Relaxed structures from a DFT study of the C40 NbSi2(0001) / 6.7 Cl atoms per nm² / C40 NbSi2(0001) junction

They can include metastable forms and reference structures, such as a clean host or a free molecule. Learned potentials proposed many of the starting structures, and made any amorphous part.

The stack (Cl4Nb30Si60), relaxed in r2SCAN under constraints:
94
Lattice="8.3041 0 0 -4.1521 7.1916 0 0 0 38" pbc="T T F"
Nb 4.152 0 6.5
Si 6.886 0.059 6.5
Si 5.57 2.338 6.5
Nb 0 2.397 6.5
Si 2.734 2.456 6.5
Si 1.418 4.736 6.5
Nb 4.152 4.794 6.5
Si -1.418 4.853 6.5
Si -2.734 7.133 6.5
Nb 2.076 1.199 8.694
Si 4.912 1.199 8.694
Si 7.544 1.199 8.694
Nb -2.076 3.596 8.694
Si 0.76 3.596 8.694
Si 3.392 3.596 8.694
Si -3.392 5.993 8.694
Si -0.76 5.993 8.694
Nb 2.076 5.993 8.694
Si 5.567 0.07 10.857
Si 6.892 2.34 10.895
Nb 4.153 2.398 10.903
Si 1.407 2.456 10.89
Si 2.74 4.727 10.859
Nb 0.003 4.798 10.889
Si -2.722 4.857 10.874
Si -1.43 7.128 10.869
Nb 4.149 7.189 10.891
Nb 4.142 0.011 13.012
Nb 4.161 4.787 13.027
Si 6.838 0.018 13.062
Nb -0.001 2.396 13.111
Si 2.709 2.434 13.113
Si 5.586 2.351 13.135
Si 1.464 4.773 13.06
Si -1.432 4.852 13.116
Si -2.718 7.14 13.107
Si 7.654 0.956 15.181
Si 3.517 3.541 15.214
Si 0.586 3.866 15.173
Nb 2.11 1.19 15.323
Si 4.802 1.164 15.273
Nb 6.194 3.608 15.344
Si -3.395 5.934 15.269
Nb 2.069 5.982 15.336
Si -0.699 6.098 15.282
Cl 1.649 1.808 17.74
Cl 6.359 3.238 17.819
Cl 2.286 5.739 17.829
Cl -1.069 6.361 18.475
Nb 2.241 1.028 20.202
Nb 6.429 3.198 20.335
Si -0.523 0.948 20.408
Si 5.076 0.899 20.438
Si 0.848 3.303 20.448
Si 3.736 3.254 20.432
Si -0.307 5.543 20.373
Nb 2.293 5.753 20.366
Si 4.863 5.88 20.49
Si 3.671 0.861 22.514
Si 0.901 0.982 22.517
Si 5.047 3.381 22.544
Nb -1.853 5.712 22.493
Nb 6.437 0.929 22.648
Si -0.481 3.246 22.569
Nb 2.286 3.327 22.606
Si 3.663 5.643 22.602
Si 0.931 5.802 22.6
Nb 4.363 2.12 24.744
Si -2.613 4.535 24.749
Si -1.115 6.905 24.75
Si -1.091 2.124 24.787
Si 1.524 2.119 24.767
Nb 0.216 4.521 24.76
Si 3.057 4.507 24.786
Nb -3.939 6.921 24.76
Si 1.515 6.92 24.793
Nb 2.289 0.924 26.952
Si 5.023 0.865 26.952
Si -0.445 0.982 26.952
Nb -1.863 3.321 26.952
Si 0.871 3.262 26.952
Si 3.707 3.38 26.952
Nb 2.289 5.718 26.952
Si 5.023 5.659 26.952
Si -0.445 5.777 26.952
Si 3.707 0.865 29.146
Nb 6.441 0.924 29.146
Si 0.871 0.982 29.146
Si -0.445 3.262 29.146
Nb 2.289 3.321 29.146
Si 5.023 3.38 29.146
Nb -1.863 5.718 29.146
Si 3.707 5.659 29.146
Si 0.871 5.777 29.146

The stack (Cl4Nb30Si60), relaxed in r2SCAN under constraints:
94
Lattice="8.3041 0 0 -4.1521 7.1916 0 0 0 38" pbc="T T F"
Nb 4.152 0 6.5
Si 6.886 0.059 6.5
Si 5.57 2.338 6.5
Nb 0 2.397 6.5
Si 2.734 2.456 6.5
Si 1.418 4.736 6.5
Nb 4.152 4.794 6.5
Si -1.418 4.853 6.5
Si -2.734 7.133 6.5
Nb 2.076 1.199 8.694
Si 4.912 1.199 8.694
Si 7.544 1.199 8.694
Nb -2.076 3.596 8.694
Si 0.76 3.596 8.694
Si 3.392 3.596 8.694
Si -3.392 5.993 8.694
Si -0.76 5.993 8.694
Nb 2.076 5.993 8.694
Nb 0.004 0.003 10.892
Si 5.582 0.064 10.87
Si 6.873 2.334 10.873
Nb 4.149 2.394 10.89
Si 1.412 2.465 10.858
Si 2.745 4.736 10.891
Nb -0.001 4.794 10.905
Si -2.74 4.852 10.895
Si -1.415 7.122 10.858
Nb -0.01 2.405 13.024
Nb 0.01 7.18 13.015
Si 6.871 0.052 13.111
Si 5.584 2.341 13.116
Si 2.688 2.418 13.06
Si -1.434 4.84 13.136
Si 1.441 4.758 13.116
Nb 4.152 4.797 13.111
Si -2.686 7.173 13.064
Si 3.564 3.326 15.174
Si 0.637 3.636 15.218
Si -3.501 6.233 15.186
Si 4.858 1.098 15.283
Nb 2.08 1.211 15.338
Si 7.561 1.264 15.273
Nb -2.04 3.581 15.343
Si -0.648 6.023 15.274
Nb 2.044 6.001 15.324
Cl 2.5 5.379 17.743
Cl 1.876 1.445 17.835
Cl -2.206 3.945 17.821
Cl 5.222 0.823 18.479
Nb 1.914 6.156 20.206
Nb -2.275 3.984 20.342
Nb 1.86 1.431 20.37
Si 4.461 1.651 20.377
Si 0.418 3.934 20.436
Si 3.304 3.884 20.45
Si 4.677 6.235 20.412
Si -0.926 6.285 20.44
Si -0.71 1.311 20.495
Nb 6.006 1.471 22.498
Si -0.893 3.802 22.55
Si 3.252 6.202 22.521
Si 0.481 6.323 22.516
Si 3.222 1.381 22.604
Si 0.491 1.54 22.608
Nb 1.867 3.857 22.612
Si 4.634 3.938 22.574
Nb -2.284 6.255 22.653
Nb -0.21 5.064 24.748
Si 2.639 0.263 24.799
Si 5.268 0.278 24.755
Nb 8.092 0.263 24.764
Si 6.766 2.649 24.754
Si 1.097 2.677 24.791
Nb 3.937 2.664 24.765
Si 2.63 5.066 24.772
Si 5.244 5.06 24.792
Si 4.599 1.407 26.958
Si -0.87 1.525 26.958
Nb 1.864 1.466 26.958
Si 0.447 3.805 26.958
Si 3.282 3.922 26.958
Nb 6.017 3.863 26.958
Si 4.599 6.202 26.958
Si -0.87 6.319 26.958
Nb 1.864 6.261 26.958
Si 3.282 1.407 29.152
Si 0.447 1.525 29.152
Nb 6.017 1.466 29.152
Si -0.87 3.805 29.152
Nb 1.864 3.863 29.152
Si 4.599 3.922 29.152
Si 3.282 6.202 29.152
Nb -2.288 6.261 29.152
Si 0.447 6.319 29.152

The stack (Cl4Nb30Si60), relaxed in r2SCAN under constraints:
94
Lattice="8.3041 0 0 -4.1521 7.1916 0 0 0 38" pbc="T T F"
Nb 4.152 0 6.5
Si 6.886 0.059 6.5
Si 5.57 2.338 6.5
Nb 0 2.397 6.5
Si 2.734 2.456 6.5
Si 1.418 4.736 6.5
Nb 4.152 4.794 6.5
Si -1.418 4.853 6.5
Si -2.734 7.133 6.5
Nb 2.076 1.199 8.694
Si 4.912 1.199 8.694
Si 7.544 1.199 8.694
Nb -2.076 3.596 8.694
Si 0.76 3.596 8.694
Si 3.392 3.596 8.694
Si -3.392 5.993 8.694
Si -0.76 5.993 8.694
Nb 2.076 5.993 8.694
Nb 0.009 0.003 10.907
Si 5.551 0.058 10.892
Si 6.885 2.323 10.862
Nb 4.15 2.397 10.888
Si 1.429 2.46 10.876
Si 2.729 4.726 10.869
Nb 0.001 4.789 10.881
Si -2.736 4.869 10.854
Si -1.4 7.139 10.899
Nb -0.009 2.394 13.021
Si 5.613 2.39 13.041
Si -1.451 4.836 13.039
Nb 4.157 4.802 13.027
Si 6.868 0.025 13.091
Si 2.709 2.437 13.121
Si 1.433 4.736 13.091
Si -2.706 7.183 13.147
Nb 4.161 0.003 13.158
Si 7.59 1.117 15.206
Si 0.733 3.572 15.212
Si 3.509 3.566 15.203
Si -0.563 5.679 15.153
Si -3.435 6.037 15.237
Si 4.993 1.309 15.267
Nb 6.219 3.604 15.261
Nb 2.178 5.908 15.294
Nb 1.937 1.289 15.471
Cl 3.97 0.859 17.18
Cl 6.179 3.589 17.802
Cl 2.087 5.715 17.832
Cl 1.044 1.525 17.905
Nb 1.778 1.109 20.308
Nb 5.983 3.538 20.301
Nb 1.82 6.02 20.297
Si -0.998 6.053 20.345
Si 4.657 1.104 20.376
Si 7.305 1.135 20.433
Si 3.38 3.34 20.416
Si 4.573 5.986 20.403
Si 0.239 3.789 20.485
Si 3.22 1.088 22.527
Si 0.421 1.218 22.52
Nb 1.817 3.547 22.524
Si 3.199 5.876 22.522
Si 0.406 6.014 22.535
Nb 5.964 1.134 22.648
Si -0.984 3.469 22.591
Si 4.595 3.629 22.566
Nb -2.343 5.964 22.61
Si 1.061 2.36 24.748
Si 2.566 4.74 24.75
Nb 3.888 7.146 24.737
Si 6.732 2.345 24.791
Nb 3.894 2.355 24.752
Nb -0.268 4.748 24.755
Si 5.199 4.757 24.778
Si 1.039 7.135 24.779
Si -1.572 7.153 24.768
Si 4.547 1.094 26.949
Nb 1.813 1.153 26.949
Si 7.383 1.212 26.949
Si 0.395 3.491 26.949
Si 3.231 3.609 26.949
Nb 5.965 3.55 26.949
Nb 1.813 5.947 26.949
Si 4.547 5.889 26.949
Si -0.921 6.006 26.949
Si 3.231 1.094 29.143
Si 0.395 1.212 29.143
Nb 5.965 1.153 29.143
Si -0.921 3.491 29.143
Nb 1.813 3.55 29.143
Si 4.547 3.609 29.143
Nb -2.339 5.947 29.143
Si 3.231 5.889 29.143
Si 0.395 6.006 29.143

The stack (Cl4Nb31Si62), relaxed in r2SCAN under constraints:
97
Lattice="8.3041 0 0 -4.1521 7.1916 0 0 0 38" pbc="T T F"
Nb 4.152 0 6.5
Si 6.886 0.059 6.5
Si 5.57 2.338 6.5
Nb 0 2.397 6.5
Si 2.734 2.456 6.5
Si 1.418 4.736 6.5
Nb 4.152 4.794 6.5
Si -1.418 4.853 6.5
Si -2.734 7.133 6.5
Nb 2.076 1.199 8.694
Si 4.912 1.199 8.694
Si 7.544 1.199 8.694
Nb -2.076 3.596 8.694
Si 0.76 3.596 8.694
Si 3.392 3.596 8.694
Si -3.392 5.993 8.694
Si -0.76 5.993 8.694
Nb 2.076 5.993 8.694
Nb 0 0 10.886
Si 5.562 0.062 10.868
Si 6.88 2.341 10.887
Nb 4.152 2.395 10.899
Si 1.416 2.458 10.882
Si 2.748 4.733 10.879
Si -2.73 4.85 10.892
Nb -0.003 4.794 10.888
Si -1.426 7.127 10.876
Nb 4.132 0.032 13.041
Si 6.862 0.048 13.064
Si 5.581 2.345 13.132
Nb -0.006 2.402 13.06
Si 2.711 2.437 13.108
Si 1.436 4.768 13.066
Nb 4.157 4.772 13.086
Si -1.418 4.861 13.122
Si -2.725 7.135 13.099
Si 7.697 0.989 15.196
Si 0.682 3.772 15.191
Si 4.896 1.122 15.31
Nb 2.083 1.21 15.302
Nb -2.042 3.581 15.305
Si 3.44 3.572 15.29
Si -3.421 6.013 15.305
Si -0.632 5.986 15.307
Nb 2.119 5.981 15.257
Nb 4.292 2.445 17.382
Si 3.282 4.931 17.405
Cl 1.939 1.742 17.742
Cl -1.739 3.323 17.799
Cl 4.806 0.372 18.643
Cl -3.471 6.118 18.579
Si 2.118 4.519 19.504
Si 3.168 3.154 21.013
Nb 4.514 0.973 21.105
Nb 0.282 3.318 21.14
Nb 4.492 5.837 21.1
Si 1.748 0.996 21.165
Si 7.255 1.034 21.182
Si 5.919 3.248 21.184
Si -1.152 5.849 21.226
Si 1.804 6.01 21.211
Si 5.878 0.916 23.327
Si 3.083 1.035 23.324
Si 1.739 3.305 23.266
Si -1.084 3.441 23.33
Nb 4.455 3.386 23.339
Si -2.438 5.707 23.324
Si 3.11 5.825 23.318
Nb 0.337 0.963 23.391
Nb 0.336 5.755 23.354
Si 1.091 2.189 25.528
Si 3.718 2.178 25.533
Nb 6.554 2.175 25.528
Si -0.439 4.57 25.531
Nb 2.395 4.571 25.515
Si 5.232 4.562 25.535
Nb -1.756 6.969 25.523
Si 1.083 6.969 25.532
Si 3.708 6.968 25.546
Si 7.208 0.917 27.72
Si 1.74 1.035 27.72
Nb 4.474 0.976 27.72
Si 3.056 3.314 27.72
Nb 0.322 3.373 27.72
Si 5.892 3.432 27.72
Si -1.096 5.712 27.72
Si 1.74 5.829 27.72
Nb 4.474 5.77 27.72
Si 5.892 0.917 29.914
Nb 0.322 0.976 29.914
Si 3.056 1.035 29.914
Si 1.74 3.314 29.914
Si -1.096 3.432 29.914
Nb 4.474 3.373 29.914
Si -2.412 5.712 29.914
Nb 0.322 5.77 29.914
Si 3.056 5.829 29.914

The stack (Cl4Nb31Si62), relaxed in r2SCAN under constraints:
97
Lattice="8.3041 0 0 -4.1521 7.1916 0 0 0 38" pbc="T T F"
Nb 4.152 0 6.5
Si 6.886 0.059 6.5
Si 5.57 2.338 6.5
Nb 0 2.397 6.5
Si 2.734 2.456 6.5
Si 1.418 4.736 6.5
Nb 4.152 4.794 6.5
Si -1.418 4.853 6.5
Si -2.734 7.133 6.5
Nb 2.076 1.199 8.694
Si 4.912 1.199 8.694
Si 7.544 1.199 8.694
Nb -2.076 3.596 8.694
Si 0.76 3.596 8.694
Si 3.392 3.596 8.694
Si -3.392 5.993 8.694
Si -0.76 5.993 8.694
Nb 2.076 5.993 8.694
Nb 0.002 0 10.902
Si 5.567 0.06 10.891
Si 6.888 2.329 10.865
Nb 4.151 2.397 10.885
Si 1.425 2.462 10.872
Si 2.727 4.73 10.878
Nb -0.002 4.793 10.895
Si -2.735 4.862 10.866
Si -1.417 7.131 10.885
Nb 0.013 2.39 13.03
Nb 4.151 4.8 13.04
Nb 4.149 0.001 13.078
Si 6.867 0.049 13.121
Si 2.723 2.428 13.103
Si 5.587 2.382 13.067
Si 1.447 4.732 13.111
Si -1.441 4.834 13.078
Si -2.714 7.149 13.114
Si 4.833 1.356 15.186
Si 7.452 1.388 15.217
Si 3.4 3.552 15.247
Si -0.609 5.842 15.226
Si 4.918 5.847 15.218
Nb 2.046 1.19 15.336
Nb -2.081 3.626 15.313
Si 0.694 3.605 15.26
Nb 2.066 5.996 15.296
Si 3.985 7.154 16.837
Nb -1.893 6.093 17.372
Cl 0.723 6.262 17.734
Cl 2.632 1.334 17.86
Cl 6.172 3.665 17.907
Cl 2.694 4.2 18.623
Si 8.07 0.044 19.078
Si -0.925 5.998 20.434
Nb 1.848 6.042 20.392
Nb 1.904 1.155 20.48
Si 4.705 1.224 20.554
Si 7.414 1.525 20.609
Si 3.46 3.402 20.551
Nb 6.038 3.632 20.61
Si 0.346 3.798 20.646
Si 4.673 5.779 20.622
Si 3.306 1.149 22.682
Si 0.506 1.272 22.688
Nb 1.911 3.607 22.685
Nb -2.264 6.037 22.75
Si 3.264 5.958 22.681
Si 0.492 6.072 22.665
Nb 6.059 1.211 22.788
Si -0.858 3.554 22.771
Si 4.67 3.685 22.788
Si 2.66 0.017 24.924
Si 5.28 0.01 24.924
Nb 8.124 0.016 24.904
Si 1.145 2.424 24.904
Nb 3.972 2.411 24.92
Si 6.824 2.408 24.945
Nb -0.174 4.82 24.923
Si 2.65 4.804 24.909
Si 5.287 4.828 24.936
Nb 1.898 1.216 27.109
Si 4.632 1.157 27.109
Si 7.468 1.275 27.109
Si 0.48 3.554 27.109
Nb 6.05 3.613 27.109
Si 3.316 3.672 27.109
Nb 1.898 6.01 27.109
Si 4.632 5.951 27.109
Si -0.837 6.069 27.109
Si 3.316 1.157 29.303
Nb 6.05 1.216 29.303
Si 0.48 1.275 29.303
Si -0.837 3.554 29.303
Nb 1.898 3.613 29.303
Si 4.632 3.672 29.303
Nb -2.254 6.01 29.303
Si 3.316 5.951 29.303
Si 0.48 6.069 29.303

The stack (Cl4Nb30Si60), relaxed in r2SCAN under constraints:
94
Lattice="8.3041 0 0 -4.1521 7.1916 0 0 0 38" pbc="T T F"
Nb 4.152 0 6.5
Si 6.886 0.059 6.5
Si 5.57 2.338 6.5
Nb 0 2.397 6.5
Si 2.734 2.456 6.5
Si 1.418 4.736 6.5
Nb 4.152 4.794 6.5
Si -1.418 4.853 6.5
Si -2.734 7.133 6.5
Nb 2.076 1.199 8.694
Si 4.912 1.199 8.694
Si 7.544 1.199 8.694
Nb -2.076 3.596 8.694
Si 0.76 3.596 8.694
Si 3.392 3.596 8.694
Si -3.392 5.993 8.694
Si -0.76 5.993 8.694
Nb 2.076 5.993 8.694
Si 5.578 0.06 10.887
Si 6.887 2.332 10.872
Nb 4.156 2.4 10.895
Si 1.416 2.461 10.875
Si 2.724 4.732 10.874
Nb 0.002 4.793 10.892
Si -2.731 4.859 10.865
Si -1.41 7.13 10.877
Nb 4.148 7.19 10.901
Nb 4.151 4.801 13.026
Nb 4.161 0.009 13.067
Si 5.606 2.349 13.106
Nb -0.017 2.386 13.054
Si 2.704 2.456 13.077
Si -1.444 4.818 13.08
Si 1.429 4.762 13.114
Si -2.705 7.147 13.071
Si 6.864 0.058 13.162
Si 3.415 3.585 15.196
Si -0.634 5.845 15.171
Si -3.413 6.067 15.175
Nb 2.085 1.197 15.277
Si 4.664 1.418 15.252
Nb -2.073 3.626 15.338
Si 0.753 3.557 15.26
Si -0.484 1.154 15.365
Nb 2.112 5.939 15.381
Si 6.166 1.14 16.926
Cl 2.387 1.033 17.762
Cl -2.073 4.305 17.784
Cl 2.382 5.262 17.82
Si 6.052 1.256 19.394
Cl -0.385 6.047 19.908
Si -0.133 1.086 20.237
Nb -1.741 3.686 20.21
Nb 2.413 1.107 20.268
Si 1.153 3.437 20.289
Si 3.816 3.399 20.334
Nb 2.342 5.911 20.309
Si 4.908 5.864 20.35
Si 3.812 1.088 22.44
Nb 6.575 1.137 22.408
Si -0.291 3.458 22.399
Si 5.164 3.556 22.404
Nb -1.712 5.902 22.375
Si 1.021 1.217 22.452
Nb 2.423 3.541 22.543
Si 3.805 5.856 22.487
Si 1.117 6.021 22.543
Si -0.982 2.334 24.612
Nb 4.492 2.333 24.643
Si -2.477 4.731 24.607
Nb 0.347 4.728 24.648
Nb -3.796 7.131 24.636
Si -0.984 7.114 24.61
Si 1.692 7.163 24.644
Si 1.65 2.326 24.669
Si 3.2 4.731 24.679
Nb 2.424 1.135 26.831
Si 5.158 1.076 26.831
Si -0.31 1.193 26.831
Nb -1.728 3.532 26.831
Si 1.006 3.473 26.831
Si 3.842 3.59 26.831
Si -3.146 5.87 26.831
Nb 2.424 5.929 26.831
Si -0.31 5.988 26.831
Si 3.842 1.076 29.025
Nb 6.576 1.135 29.025
Si 1.006 1.193 29.025
Si -0.31 3.473 29.025
Nb 2.424 3.532 29.025
Si 5.158 3.59 29.025
Nb -1.728 5.929 29.025
Si 3.842 5.87 29.025
Si 1.006 5.988 29.025

The stack (Cl4Nb30Si60), relaxed in r2SCAN under constraints:
94
Lattice="8.3041 0 0 -4.1521 7.1916 0 0 0 38" pbc="T T F"
Nb 4.152 0 6.5
Si 6.886 0.059 6.5
Si 5.57 2.338 6.5
Nb 0 2.397 6.5
Si 2.734 2.456 6.5
Si 1.418 4.736 6.5
Nb 4.152 4.794 6.5
Si -1.418 4.853 6.5
Si -2.734 7.133 6.5
Nb 2.076 1.199 8.694
Si 4.912 1.199 8.694
Si 7.544 1.199 8.694
Nb -2.076 3.596 8.694
Si 0.76 3.596 8.694
Si 3.392 3.596 8.694
Si -3.392 5.993 8.694
Si -0.76 5.993 8.694
Nb 2.076 5.993 8.694
Si 5.578 0.062 10.881
Si 6.886 2.332 10.87
Nb 4.154 2.4 10.894
Si 1.417 2.461 10.874
Si 2.725 4.732 10.873
Nb 0.001 4.793 10.893
Si -2.728 4.859 10.868
Si -1.414 7.129 10.875
Nb 4.148 7.189 10.9
Nb -0.018 2.39 13.049
Nb 4.153 4.802 13.026
Nb 4.164 0.006 13.054
Si 5.606 2.352 13.102
Si 2.702 2.452 13.08
Si -1.437 4.825 13.094
Si 1.431 4.767 13.112
Si -2.701 7.149 13.078
Si 6.863 0.051 13.151
Si 4.639 1.406 15.223
Si 0.74 3.585 15.238
Si 3.421 3.588 15.196
Si -0.666 5.903 15.202
Si -3.397 6.046 15.191
Si -0.474 1.12 15.319
Nb 2.083 1.202 15.309
Nb -2.077 3.624 15.332
Nb 2.115 5.936 15.373
Si 6.164 1.146 16.852
Cl 2.29 1.213 17.806
Cl -2.047 4.273 17.801
Cl 2.442 5.222 17.848
Si 6.126 1.181 19.265
Cl -0.348 6.088 19.837
Nb -1.566 3.706 20.219
Nb 2.386 1.037 20.345
Si -0.151 1.18 20.302
Si 1.076 3.444 20.338
Nb 2.407 5.944 20.259
Si -3.321 5.975 20.328
Si 4.527 2.4 20.547
Nb 6.609 1.175 22.437
Si -0.216 3.487 22.448
Nb 2.537 3.49 22.444
Si 3.87 5.842 22.45
Nb -1.646 5.929 22.379
Si 3.902 1.034 22.487
Si 1.054 1.208 22.494
Si 5.281 3.644 22.474
Si 1.185 6.022 22.523
Si -0.891 2.33 24.637
Si 1.748 2.341 24.644
Nb 4.583 2.339 24.649
Si -2.379 4.754 24.646
Nb -3.721 7.121 24.643
Si 1.771 7.146 24.644
Nb 0.439 4.728 24.651
Si 3.256 4.717 24.65
Si -0.913 7.092 24.654
Nb 2.502 1.13 26.834
Si 5.236 1.071 26.834
Si -0.232 1.189 26.834
Nb -1.65 3.527 26.834
Si 1.084 3.468 26.834
Si 3.92 3.586 26.834
Si -3.068 5.865 26.834
Nb 2.502 5.924 26.834
Si -0.232 5.983 26.834
Si 3.92 1.071 29.028
Nb 6.654 1.13 29.028
Si 1.084 1.189 29.028
Si -0.232 3.468 29.028
Nb 2.502 3.527 29.028
Si 5.236 3.586 29.028
Nb -1.65 5.924 29.028
Si 3.92 5.865 29.028
Si 1.084 5.983 29.028

The stack (Cl4Nb31Si62), relaxed in r2SCAN under constraints:
97
Lattice="8.3041 0 0 -4.1521 7.1916 0 0 0 38" pbc="T T F"
Nb 4.152 0 6.5
Si 6.886 0.059 6.5
Si 5.57 2.338 6.5
Nb 0 2.397 6.5
Si 2.734 2.456 6.5
Si 1.418 4.736 6.5
Nb 4.152 4.794 6.5
Si -1.418 4.853 6.5
Si -2.734 7.133 6.5
Nb 2.076 1.199 8.694
Si 4.912 1.199 8.694
Si 7.544 1.199 8.694
Nb -2.076 3.596 8.694
Si 0.76 3.596 8.694
Si 3.392 3.596 8.694
Si -3.392 5.993 8.694
Si -0.76 5.993 8.694
Nb 2.076 5.993 8.694
Nb 0.002 0 10.897
Si 5.568 0.068 10.883
Si 6.877 2.333 10.873
Nb 4.152 2.395 10.883
Si 1.416 2.47 10.856
Si 2.741 4.733 10.881
Nb -0.005 4.793 10.897
Si -2.733 4.853 10.894
Si -1.411 7.116 10.87
Nb 0.012 2.402 13.021
Si 2.697 2.394 13.045
Si 6.867 0.046 13.098
Si 5.57 2.365 13.095
Si 1.443 4.76 13.085
Nb 4.141 4.786 13.09
Si -2.703 7.179 13.075
Nb -0.012 7.179 13.066
Si -1.419 4.84 13.159
Si 7.411 1.369 15.143
Si -3.24 5.96 15.121
Si 4.847 1.223 15.225
Si 3.331 3.481 15.175
Si 0.705 3.669 15.191
Nb 2.078 1.2 15.324
Nb 2.087 6.017 15.296
Nb -2.081 3.615 15.393
Si -0.546 5.943 15.409
Si 8.191 0.037 16.752
Cl 4.421 3.895 17.373
Nb -2.108 5.9 17.477
Cl 2.984 1.062 17.83
Cl -0.987 3.613 17.85
Cl 1.603 5.704 17.856
Si 0.02 0.114 18.986
Nb -1.865 3.688 20.333
Nb 2.27 1.329 20.373
Si 3.624 3.603 20.442
Si -3.31 5.744 20.395
Si -0.486 6.011 20.406
Nb 2.214 5.992 20.35
Si 4.988 1.378 20.452
Si 0.922 3.715 20.464
Si -0.404 1.637 20.572
Si 3.655 1.213 22.573
Si 0.904 1.332 22.621
Nb 6.416 1.267 22.648
Si -0.505 3.638 22.586
Si 5.005 3.72 22.593
Si 3.626 6.021 22.567
Nb -1.92 6.076 22.602
Si 0.86 6.138 22.581
Nb 2.258 3.682 22.688
Nb 0.175 0.079 24.793
Si 3.011 0.072 24.8
Si 5.637 0.079 24.809
Si -1.135 2.48 24.809
Si 1.484 2.478 24.828
Nb 4.326 2.472 24.796
Si -2.66 4.878 24.8
Nb 0.18 4.876 24.797
Si 3.028 4.883 24.819
Si 4.986 1.22 26.995
Si -0.482 1.337 26.995
Nb 2.252 1.279 26.995
Si 0.834 3.617 26.995
Nb -1.9 3.676 26.995
Si 3.67 3.735 26.995
Si -3.318 6.014 26.995
Si -0.482 6.132 26.995
Nb 2.252 6.073 26.995
Si 3.67 1.22 29.188
Si 0.834 1.337 29.188
Nb 6.404 1.279 29.188
Si -0.482 3.617 29.188
Nb 2.252 3.676 29.188
Si 4.986 3.735 29.188
Si 3.67 6.014 29.188
Nb -1.9 6.073 29.188
Si 0.834 6.132 29.188

The stack (Cl4Nb30Si60), relaxed in r2SCAN under constraints:
94
Lattice="8.3041 0 0 -4.1521 7.1916 0 0 0 38" pbc="T T F"
Nb 4.152 0 6.5
Si 6.886 0.059 6.5
Si 5.57 2.338 6.5
Nb 0 2.397 6.5
Si 2.734 2.456 6.5
Si 1.418 4.736 6.5
Nb 4.152 4.794 6.5
Si -1.418 4.853 6.5
Si -2.734 7.133 6.5
Nb 2.076 1.199 8.694
Si 4.912 1.199 8.694
Si 7.544 1.199 8.694
Nb -2.076 3.596 8.694
Si 0.76 3.596 8.694
Si 3.392 3.596 8.694
Si -3.392 5.993 8.694
Si -0.76 5.993 8.694
Nb 2.076 5.993 8.694
Nb 0.001 0.012 10.886
Si 5.575 0.06 10.873
Si 6.898 2.337 10.89
Nb 4.151 2.406 10.894
Si 1.411 2.467 10.885
Si 2.729 4.746 10.917
Nb 0.014 4.807 10.88
Si -2.726 4.859 10.879
Si -1.422 7.141 10.892
Nb 4.195 4.774 13.044
Si 5.583 2.295 13.076
Nb 0.002 2.369 13.067
Si 2.713 2.49 13.125
Si -1.388 4.75 13.082
Si -2.733 7.169 13.082
Nb 0 7.164 13.053
Si 2.722 7.161 13.09
Si 1.433 4.711 13.152
Si 7.65 0.969 15.147
Si -1.325 6.094 15.08
Si 4.725 1.329 15.172
Nb 6.151 3.546 15.245
Nb 2.036 1.286 15.298
Si 3.481 3.608 15.262
Nb 2.124 5.955 15.328
Si 4.726 5.822 15.902
Cl -0.071 4.779 16.438
Cl 1.531 1.985 17.641
Cl 5.932 2.877 17.726
Cl 1.933 6.632 17.781
Si -2.842 6.046 18.377
Nb 1.442 1.413 20.129
Nb 5.605 3.663 20.096
Si -1.208 6.168 20.055
Si 2.801 3.79 20.249
Nb 1.468 6.177 20.228
Si 4.087 6.193 20.186
Si 7.094 1.342 20.349
Si 4.109 1.41 20.296
Si 0.103 3.823 20.264
Nb -2.694 6.143 22.336
Si 2.823 1.289 22.393
Si 0.081 1.425 22.417
Nb 5.592 1.365 22.445
Si -1.306 3.697 22.355
Si 4.197 3.819 22.358
Si 2.839 6.081 22.416
Si 0.043 6.222 22.39
Nb 1.447 3.759 22.48
Si 2.194 0.137 24.591
Si 4.829 0.156 24.604
Nb 7.674 0.16 24.598
Si 0.679 2.559 24.624
Nb 3.522 2.556 24.584
Si 6.364 2.563 24.603
Nb -0.624 4.954 24.591
Si 2.224 4.958 24.619
Si 4.853 4.963 24.578
Si 4.181 1.298 26.788
Nb 1.447 1.356 26.788
Si 7.017 1.415 26.788
Si 0.029 3.695 26.788
Si 2.864 3.812 26.788
Nb 5.599 3.753 26.788
Si 4.181 6.092 26.788
Si -1.288 6.209 26.788
Nb 1.447 6.151 26.788
Si 2.865 1.298 28.982
Si 0.029 1.415 28.982
Nb 5.599 1.356 28.982
Si -1.288 3.695 28.982
Nb 1.447 3.753 28.982
Si 4.181 3.812 28.982
Si 2.864 6.092 28.982
Nb -2.705 6.151 28.982
Si 0.029 6.209 28.982
